Relaxed structures: Bi8Se3

In Bi8Se3, one Se atom in 9 (6-fold site) was replaced by P, Cl or Te. All runs used one cell of 33 atoms, in which the atoms and the lattice relaxed.

Bi8Se3 (C2/m), relaxed in r2SCAN+D3(BJ) (our DFT code):
{"group": "C2/m", "cell": {"a": 7.57, "b": 4.352, "c": 21.717, "beta": 97.34}, "sites": [["Bi", "4i", 0.0477, 0.5, 0.6602], ["Bi", "4i", 0.0899, 0, 0.2616], ["Bi", "4i", 0.1375, 0.5, 0.917], ["Bi", "4i", 0.1814, 0, 0.539], ["Se", "2a", 0, 0, 0], ["Se", "4i", 0.2218, 0.5, 0.1506]]}

Bi8Se3 (C2/m), relaxed in vdW-DF2 (VASP):
{"group": "C2/m", "cell": {"a": 7.899, "b": 4.541, "c": 23.343, "beta": 97.21}, "sites": [["Bi", "4i", 0.0477, 0.5, 0.6646], ["Bi", "4i", 0.091, 0, 0.2612], ["Bi", "4i", 0.1376, 0.5, 0.918], ["Bi", "4i", 0.1807, 0, 0.537], ["Se", "2a", 0, 0, 0], ["Se", "4i", 0.2212, 0.5, 0.1469]]}

Bi8Se3 (C2/m), relaxed in r2SCAN+D4 (our DFT code):
{"group": "C2/m", "cell": {"a": 7.579, "b": 4.356, "c": 21.894, "beta": 97.32}, "sites": [["Bi", "4i", 0.0476, 0.5, 0.6608], ["Bi", "4i", 0.0902, 0, 0.2616], ["Bi", "4i", 0.1375, 0.5, 0.9174], ["Bi", "4i", 0.1813, 0, 0.5387], ["Se", "2a", 0, 0, 0], ["Se", "4i", 0.2217, 0.5, 0.1497]]}

P substituting for Se (6-fold site) in Bi8Se3 (C2/m), 1 in 9, relaxed in r2SCAN+D3(BJ) (our DFT code):
{"group": "C2/m", "cell": {"a": 7.52, "b": 12.943, "c": 21.878, "beta": 96.92}, "sites": [["Bi", "4i", 0.0551, 0.5, 0.6602], ["Bi", "4i", 0.0857, 0, 0.2606], ["Bi", "4i", 0.1541, 0.5, 0.9201], ["Bi", "4i", 0.1797, 0, 0.539], ["Bi", "8j", 0.0549, 0.1664, 0.6605], ["Bi", "8j", 0.0854, 0.3334, 0.2613], ["Bi", "8j", 0.132, 0.1591, 0.9204], ["Bi", "8j", 0.1794, 0.3332, 0.5391], ["P", "2a", 0, 0, 0], ["Se", "4g", 0, 0.3336, 0], ["Se", "4i", 0.2199, 0.5, 0.1497], ["Se", "8j", 0.2173, 0.1661, 0.1496]]}

P substituting for Se (6-fold site) in Bi8Se3 (C2/m), 1 in 9, relaxed in rVV10 (our DFT code):
{"group": "C2/m", "cell": {"a": 7.69, "b": 13.234, "c": 21.848, "beta": 97.27}, "sites": [["Bi", "4i", 0.0521, 0.5, 0.6588], ["Bi", "4i", 0.0868, 0, 0.2598], ["Bi", "4i", 0.1526, 0.5, 0.9187], ["Bi", "4i", 0.1806, 0, 0.54], ["Bi", "8j", 0.0524, 0.1665, 0.6594], ["Bi", "8j", 0.0862, 0.3335, 0.2603], ["Bi", "8j", 0.1315, 0.1594, 0.9191], ["Bi", "8j", 0.1804, 0.3333, 0.54], ["P", "2a", 0, 0, 0], ["Se", "4g", 0, 0.3337, 0], ["Se", "4i", 0.2217, 0.5, 0.1529], ["Se", "8j", 0.2203, 0.1666, 0.1529]]}

P substituting for Se (6-fold site) in Bi8Se3 (C2/m), 1 in 9, relaxed in vdW-DF2 (VASP):
{"group": "C2/m", "cell": {"a": 7.863, "b": 13.562, "c": 23.279, "beta": 96.54}, "sites": [["Bi", "4i", 0.0595, 0.5, 0.6647], ["Bi", "4i", 0.0834, 0, 0.26], ["Bi", "4i", 0.1552, 0.5, 0.9209], ["Bi", "4i", 0.1785, 0, 0.5371], ["Bi", "8j", 0.0595, 0.1666, 0.6649], ["Bi", "8j", 0.0833, 0.3333, 0.2605], ["Bi", "8j", 0.1331, 0.1592, 0.9211], ["Bi", "8j", 0.1781, 0.3332, 0.5373], ["P", "2a", 0, 0, 0], ["Se", "4g", 0, 0.3334, 0], ["Se", "4i", 0.2185, 0.5, 0.1465], ["Se", "8j", 0.214, 0.1653, 0.1464]]}

P substituting for Se (6-fold site) in Bi8Se3 (C2/m), 1 in 9, relaxed in r2SCAN+D4 (our DFT code):
{"group": "C2/m", "cell": {"a": 7.51, "b": 12.993, "c": 22.06, "beta": 97.11}, "sites": [["Bi", "4i", 0.0489, 0.5, 0.6609], ["Bi", "4i", 0.0893, 0, 0.2606], ["Bi", "4i", 0.153, 0.5, 0.9205], ["Bi", "4i", 0.1815, 0, 0.5386], ["Bi", "8j", 0.0486, 0.1664, 0.6612], ["Bi", "8j", 0.0891, 0.3334, 0.2613], ["Bi", "8j", 0.1305, 0.1591, 0.9207], ["Bi", "8j", 0.1811, 0.3332, 0.5388], ["P", "2a", 0, 0, 0], ["Se", "4g", 0, 0.3335, 0], ["Se", "4i", 0.2223, 0.5, 0.1488], ["Se", "8j", 0.2196, 0.166, 0.1487]]}

Cl substituting for Se (6-fold site) in Bi8Se3 (C2/m), 1 in 9, relaxed in r2SCAN+D3(BJ) (our DFT code):
{"group": "C2/m", "cell": {"a": 7.558, "b": 13.311, "c": 21.475, "beta": 96.92}, "sites": [["Bi", "4i", 0.0477, 0.5, 0.6603], ["Bi", "4i", 0.0899, 0, 0.2619], ["Bi", "4i", 0.1234, 0.5, 0.9164], ["Bi", "4i", 0.1814, 0, 0.5391], ["Bi", "8j", 0.0468, 0.1666, 0.6602], ["Bi", "8j", 0.0893, 0.3333, 0.2618], ["Bi", "8j", 0.1418, 0.1729, 0.9161], ["Bi", "8j", 0.1823, 0.3335, 0.5388], ["Cl", "2a", 0, 0, 0], ["Se", "4g", 0, 0.333, 0], ["Se", "4i", 0.2165, 0.5, 0.1491], ["Se", "8j", 0.2256, 0.1695, 0.1495]]}

Cl substituting for Se (6-fold site) in Bi8Se3 (C2/m), 1 in 9, relaxed in rVV10 (our DFT code):
{"group": "C2/m", "cell": {"a": 7.727, "b": 13.508, "c": 21.602, "beta": 97.09}, "sites": [["Bi", "4i", 0.0501, 0.5, 0.659], ["Bi", "4i", 0.0889, 0, 0.2607], ["Bi", "4i", 0.1268, 0.5, 0.9144], ["Bi", "4i", 0.1808, 0, 0.5401], ["Bi", "8j", 0.0484, 0.1666, 0.6595], ["Bi", "8j", 0.088, 0.3341, 0.2609], ["Bi", "8j", 0.1421, 0.1715, 0.915], ["Bi", "8j", 0.1818, 0.3337, 0.5395], ["Cl", "2a", 0, 0, 0], ["Se", "4g", 0, 0.3338, 0], ["Se", "4i", 0.2183, 0.5, 0.1524], ["Se", "8j", 0.2238, 0.1691, 0.1525]]}

Cl substituting for Se (6-fold site) in Bi8Se3 (C2/m), 1 in 9, relaxed in vdW-DF2 (VASP):
{"group": "C2/m", "cell": {"a": 7.901, "b": 13.756, "c": 23.236, "beta": 96.73}, "sites": [["Bi", "4i", 0.051, 0.5, 0.6639], ["Bi", "4i", 0.0901, 0, 0.262], ["Bi", "4i", 0.1258, 0.5, 0.9162], ["Bi", "4i", 0.1796, 0, 0.5371], ["Bi", "8j", 0.0501, 0.1666, 0.6642], ["Bi", "8j", 0.0897, 0.3337, 0.2619], ["Bi", "8j", 0.1444, 0.1727, 0.9166], ["Bi", "8j", 0.1801, 0.3336, 0.5368], ["Cl", "2a", 0, 0, 0], ["Se", "4g", 0, 0.3333, 0], ["Se", "4i", 0.215, 0.5, 0.1463], ["Se", "8j", 0.2204, 0.1686, 0.1463]]}

Cl substituting for Se (6-fold site) in Bi8Se3 (C2/m), 1 in 9, relaxed in r2SCAN+D4 (our DFT code):
{"group": "C2/m", "cell": {"a": 7.568, "b": 13.321, "c": 21.642, "beta": 96.9}, "sites": [["Bi", "4i", 0.0476, 0.5, 0.6608], ["Bi", "4i", 0.0903, 0, 0.262], ["Bi", "4i", 0.1229, 0.5, 0.9166], ["Bi", "4i", 0.1812, 0, 0.5388], ["Bi", "8j", 0.0467, 0.1666, 0.6607], ["Bi", "8j", 0.0896, 0.3333, 0.2619], ["Bi", "8j", 0.142, 0.1731, 0.9164], ["Bi", "8j", 0.1822, 0.3336, 0.5385], ["Cl", "2a", 0, 0, 0], ["Se", "4g", 0, 0.333, 0], ["Se", "4i", 0.2163, 0.5, 0.1484], ["Se", "8j", 0.2254, 0.1696, 0.1488]]}

Te substituting for Se (6-fold site) in Bi8Se3 (C2/m), 1 in 9, relaxed in r2SCAN+D3(BJ) (our DFT code):
{"group": "C2/m", "cell": {"a": 7.599, "b": 13.1, "c": 21.751, "beta": 97.45}, "sites": [["Bi", "4i", 0.046, 0.5, 0.6586], ["Bi", "4i", 0.0912, 0, 0.2635], ["Bi", "4i", 0.1289, 0.5, 0.9136], ["Bi", "4i", 0.1818, 0, 0.5387], ["Bi", "8j", 0.0469, 0.1667, 0.659], ["Bi", "8j", 0.0906, 0.3335, 0.2633], ["Bi", "8j", 0.1399, 0.1702, 0.9137], ["Bi", "8j", 0.1815, 0.3332, 0.5389], ["Se", "4g", 0, 0.3333, 0], ["Se", "4i", 0.2299, 0.5, 0.1536], ["Se", "8j", 0.2198, 0.1635, 0.1535], ["Te", "2a", 0, 0, 0]]}

Te substituting for Se (6-fold site) in Bi8Se3 (C2/m), 1 in 9, relaxed in rVV10 (our DFT code):
{"group": "C2/m", "cell": {"a": 7.769, "b": 13.395, "c": 21.727, "beta": 97.65}, "sites": [["Bi", "4i", 0.0455, 0.5, 0.6573], ["Bi", "4i", 0.0906, 0, 0.2629], ["Bi", "4i", 0.1284, 0.5, 0.9124], ["Bi", "4i", 0.1824, 0, 0.5396], ["Bi", "8j", 0.0464, 0.1668, 0.6577], ["Bi", "8j", 0.0897, 0.3335, 0.2626], ["Bi", "8j", 0.1399, 0.1703, 0.9125], ["Bi", "8j", 0.182, 0.3332, 0.5399], ["Se", "4g", 0, 0.3333, 0], ["Se", "4i", 0.2305, 0.5, 0.1567], ["Se", "8j", 0.2217, 0.1638, 0.1567], ["Te", "2a", 0, 0, 0]]}

Te substituting for Se (6-fold site) in Bi8Se3 (C2/m), 1 in 9, relaxed in vdW-DF2 (VASP):
{"group": "C2/m", "cell": {"a": 7.932, "b": 13.671, "c": 23.373, "beta": 97.29}, "sites": [["Bi", "4i", 0.0462, 0.5, 0.663], ["Bi", "4i", 0.0926, 0, 0.2632], ["Bi", "4i", 0.1297, 0.5, 0.9148], ["Bi", "4i", 0.1808, 0, 0.5368], ["Bi", "8j", 0.0464, 0.1667, 0.6632], ["Bi", "8j", 0.0924, 0.3335, 0.2631], ["Bi", "8j", 0.1396, 0.17, 0.9149], ["Bi", "8j", 0.1808, 0.3333, 0.5368], ["Se", "4g", 0, 0.3333, 0], ["Se", "4i", 0.2276, 0.5, 0.1496], ["Se", "8j", 0.2201, 0.1641, 0.1497], ["Te", "2a", 0, 0, 0]]}

Te substituting for Se (6-fold site) in Bi8Se3 (C2/m), 1 in 9, relaxed in r2SCAN+D4 (our DFT code):
{"group": "C2/m", "cell": {"a": 7.607, "b": 13.111, "c": 21.935, "beta": 97.38}, "sites": [["Bi", "4i", 0.0462, 0.5, 0.6594], ["Bi", "4i", 0.0913, 0, 0.2636], ["Bi", "4i", 0.1291, 0.5, 0.914], ["Bi", "4i", 0.1816, 0, 0.5384], ["Bi", "8j", 0.047, 0.1669, 0.6597], ["Bi", "8j", 0.0909, 0.3335, 0.2633], ["Bi", "8j", 0.14, 0.1702, 0.9141], ["Bi", "8j", 0.1814, 0.3333, 0.5385], ["Se", "4g", 0, 0.3334, 0], ["Se", "4i", 0.2296, 0.5, 0.1526], ["Se", "8j", 0.2196, 0.1635, 0.1525], ["Te", "2a", 0, 0, 0]]}

Te substituting for Se (6-fold site) in Bi8Se3 (C2/m), 1 in 9, relaxed in HSE06+D3(BJ) (our DFT code) (doubtful):
{"group": "C2/m", "cell": {"a": 7.467, "b": 12.964, "c": 20.96, "beta": 96.66}, "sites": [["Bi", "4i", 0.052, 0.5, 0.6569], ["Bi", "4i", 0.0868, 0, 0.2635], ["Bi", "4i", 0.1296, 0.5, 0.9122], ["Bi", "4i", 0.18, 0, 0.54], ["Bi", "8j", 0.0541, 0.1673, 0.6568], ["Bi", "8j", 0.0866, 0.3333, 0.2623], ["Bi", "8j", 0.1416, 0.1707, 0.912], ["Bi", "8j", 0.1798, 0.3333, 0.5401], ["Se", "4g", 0, 0.3333, 0], ["Se", "4i", 0.2257, 0.5, 0.157], ["Se", "8j", 0.2146, 0.1629, 0.157], ["Te", "2a", 0, 0, 0]]}
